Relaxed structures: In0.5Ga0.5P/In0.125Ga0.875P on GaAs(001)

Each layer is strained to the substrate's lattice, and an alloy is one quasirandom cell.

A superlattice of the two layers (Ga32In16P48), relaxed in r2SCAN:
96
Lattice="7.9917 0 0 0 7.9917 0 0 0 33.019" pbc="T T T"
Ga 0.004 4.04 0.668
Ga 3.991 4.028 0.713
Ga 3.994 7.946 0.695
In 0 7.954 0.72
P 1.989 4.029 1.976
P 5.999 4.08 2.011
P 5.876 7.895 2.126
P 2.115 7.972 2.091
In 2.041 2.043 3.526
In 5.958 2.03 3.515
Ga 5.952 5.949 3.48
In 2.03 5.959 3.577
P 7.856 5.991 4.87
P 0 1.991 4.986
P 4.126 5.883 4.991
P 4.004 2.112 5.108
Ga 4.042 4.036 6.462
In 7.949 4.029 6.451
In 7.941 7.949 6.454
In 4.037 7.959 6.454
P 2.105 4.107 7.81
P 5.888 3.999 7.933
P 1.992 7.879 7.922
P 5.989 0.006 8.046
In 2.03 2.03 9.273
Ga 5.954 2.035 9.292
Ga 2.034 5.957 9.268
Ga 5.961 5.966 9.281
P 0 5.885 10.529
P 7.879 2.112 10.633
P 4 5.996 10.637
P 4.103 1.989 10.741
Ga 4.027 4.025 11.976
Ga 7.944 4.034 11.988
Ga 4.039 7.955 12.018
In 7.951 7.961 11.982
P 2.004 3.988 13.208
P 2.092 0.017 13.329
P 5.967 4.105 13.354
P 5.902 7.878 13.474
In 2.041 2.046 14.816
In 5.952 2.035 14.826
Ga 5.945 5.949 14.845
In 2.03 5.956 14.766
P 7.917 5.893 16.156
P 0.004 2.109 16.288
P 4.051 5.972 16.287
P 3.994 2.009 16.419
Ga 0.002 4.045 17.625
Ga 3.992 7.948 17.648
In 0.008 7.955 17.608
Ga 3.993 4.033 17.667
P 6.003 4.101 18.937
P 1.99 4.022 18.99
P 5.907 7.888 19.001
P 2.085 7.973 19.055
Ga 2.012 2.013 20.333
In 5.985 2.014 20.347
Ga 2.011 5.984 20.361
Ga 5.982 5.981 20.363
P 0.101 1.996 21.731
P 3.899 2.007 21.75
P 0.002 5.996 21.671
P 3.994 5.981 21.691
Ga 0.021 4.007 23.01
Ga 3.979 4.006 23.012
Ga 0.02 7.981 23.013
Ga 3.978 7.98 23.018
P 5.997 0.003 24.316
P 2.012 4.008 24.324
P 5.983 3.993 24.296
P 1.996 7.981 24.344
Ga 2.011 2.011 25.631
Ga 5.983 2.01 25.627
Ga 2.01 5.982 25.627
Ga 5.982 5.982 25.622
P 0.002 2.086 26.909
P 0.013 5.907 26.887
P 3.996 1.988 26.972
P 3.981 6.002 26.951
Ga 0.023 4.009 28.284
Ga 3.984 4.007 28.258
In 0.025 7.981 28.314
Ga 3.978 7.977 28.306
P 5.982 4.081 29.536
P 2.024 3.988 29.63
P 5.895 7.896 29.662
P 2.101 0.01 29.756
Ga 2.046 2.036 31.04
In 5.965 2.032 31.002
Ga 5.956 5.949 30.978
Ga 2.035 5.957 30.991
P 7.988 5.909 32.239
P 0.088 2.089 32.367
P 3.998 5.966 32.352
P 3.927 2.009 32.48
